Relaxed crystal structures

KVO3·H2O (P21/m), relaxed in r2SCAN:
{"group": "P2_1/m", "cell": {"a": 7.993, "b": 3.692, "c": 7.721, "beta": 115.32}, "sites": [["K", "2e", 0.587, 0.75, 0.2813], ["V", "2e", 0.1729, 0.25, 0.102], ["O", "2e", 0.8979, 0.25, 0.9608], ["O", "2e", 0.3437, 0.25, 0.0363], ["O", "2e", 0.2637, 0.25, 0.3356], ["O", "2e", 0.8637, 0.25, 0.329], ["H", "2e", 0.8468, 0.25, 0.1965], ["H", "2e", 0.9966, 0.25, 0.4009]]}

KVO3·H2O (P21), relaxed in r2SCAN:
{"group": "P2_1", "cell": {"a": 7.671, "b": 3.7, "c": 8.056, "beta": 116.7}, "sites": [["K", "2a", 0.2177, 0, 0.4306], ["V", "2a", 0.4076, 0.4993, 0.8266], ["O", "2a", 0.0102, 0.5221, 0.1286], ["O", "2a", 0.1704, 0.4968, 0.691], ["O", "2a", 0.4276, 0.9987, 0.9004], ["O", "2a", 0.4879, 0.9998, 0.3107], ["H", "2a", 0.0021, 0.83, 0.9604], ["H", "2a", 0.1101, 0.0185, 0.8592]]}

NaVO3·H2O (P21), relaxed in r2SCAN:
{"group": "P2_1", "cell": {"a": 7.15, "b": 3.576, "c": 7.462, "beta": 113.06}, "sites": [["Na", "2a", 0.1398, 0, 0.3952], ["V", "2a", 0.4345, 0.5028, 0.8093], ["O", "2a", -0.0139, 0.5243, 0.1396], ["O", "2a", 0.2064, 0.5007, 0.6262], ["O", "2a", 0.4199, 0.0023, 0.8936], ["O", "2a", 0.3921, 0.0046, 0.2776], ["H", "2a", 0.0016, 0.8517, 0.957], ["H", "2a", 0.1563, 0.0085, 0.8759]]}

LiVO3·H2O (P21), relaxed in r2SCAN:
{"group": "P2_1", "cell": {"a": 6.554, "b": 3.642, "c": 6.906, "beta": 109.28}, "sites": [["Li", "2a", 0.1243, 0.92, 0.3887], ["V", "2a", 0.4432, 0.5734, 0.8002], ["O", "2a", -0.0126, 0.6383, 0.1393], ["O", "2a", 0.197, 0.5786, 0.6243], ["O", "2a", 0.4395, 0.0744, 0.889], ["O", "2a", 0.3734, 0.0781, 0.3079], ["H", "2a", 0.9728, 0.9429, 0.9395], ["H", "2a", 0.1594, 0.0803, 0.8644]]}

TaVO4F2 (P21), relaxed in r2SCAN:
{"group": "P2_1", "cell": {"a": 5.28, "b": 5.356, "c": 7.838, "beta": 89.95}, "sites": [["V", "2a", 0.2411, 0.06, -0.0008], ["Ta", "2a", 0.2503, -0.0137, 0.4999], ["O", "2a", 0.9771, 0.2159, -0.0033], ["O", "2a", 0.4605, 0.2707, -0.0014], ["O", "2a", 0.9626, 0.1987, 0.469], ["O", "2a", 0.4628, 0.2716, 0.5348], ["F", "2a", 0.2517, 0.9902, 0.2395], ["F", "2a", 0.2511, -0.0205, 0.7605]]}

NbVO4F2 (P21), relaxed in r2SCAN:
{"group": "P2_1", "cell": {"a": 5.278, "b": 5.371, "c": 7.837, "beta": 90.68}, "sites": [["V", "2a", 0.2423, 0.06, -0.0037], ["Nb", "2a", 0.2474, 0.0025, 0.5009], ["O", "2a", 0.9803, 0.2186, 0.9868], ["O", "2a", 0.4645, 0.267, 0.9879], ["O", "2a", 0.9538, 0.1824, 0.4802], ["O", "2a", 0.4644, 0.2627, 0.5413], ["F", "2a", 0.2542, 1.0138, 0.2391], ["F", "2a", 0.2486, 0.9572, 0.7618]]}

TlVO3·H2O (P21), relaxed in r2SCAN:
{"group": "P2_1", "cell": {"a": 7.622, "b": 3.633, "c": 8.69, "beta": 117.91}, "sites": [["Tl", "2a", 0.2066, 0, 0.4273], ["V", "2a", 0.4138, 0.488, 0.8334], ["O", "2a", -0.012, 0.5083, 0.1138], ["O", "2a", 0.1782, 0.4859, 0.678], ["O", "2a", 0.4155, 0.9874, 0.9062], ["O", "2a", 0.4496, -0.013, 0.2637], ["H", "2a", 0.0079, 0.8172, 0.9645], ["H", "2a", 0.1432, -0.0058, 0.8935]]}

NaVO3·H2O (P21), relaxed in r2SCAN:
{"group": "P2_1", "cell": {"a": 9.97, "b": 3.617, "c": 5.494, "beta": 104.23}, "sites": [["Na", "2a", 0.2581, 0.75, 0.7089], ["V", "2a", 0.1284, 0.2499, 0.1145], ["O", "2a", 0.9235, 0.2496, 0.9672], ["O", "2a", 0.1789, 0.2492, 0.4201], ["O", "2a", 0.2664, 0.2492, -0.0042], ["O", "2a", 0.4824, 0.7092, 0.6712], ["H", "2a", 0.5696, 0.7271, 0.8014], ["H", "2a", 0.4975, 0.5108, 0.5578]]}

TlVO3·H2O (P21), relaxed in r2SCAN:
{"group": "P2_1", "cell": {"a": 9.584, "b": 3.712, "c": 6.681, "beta": 107.67}, "sites": [["Tl", "2a", 0.2134, 0.75, 0.6723], ["V", "2a", 0.1289, 0.253, 0.1183], ["O", "2a", 0.9279, 0.2528, 0.9258], ["O", "2a", 0.184, 0.2525, 0.3774], ["O", "2a", 0.272, 0.2526, 0.0305], ["O", "2a", 0.4785, 0.7341, 0.6363], ["H", "2a", 0.5656, 0.736, 0.7612], ["H", "2a", 0.4937, 0.5377, 0.5458]]}
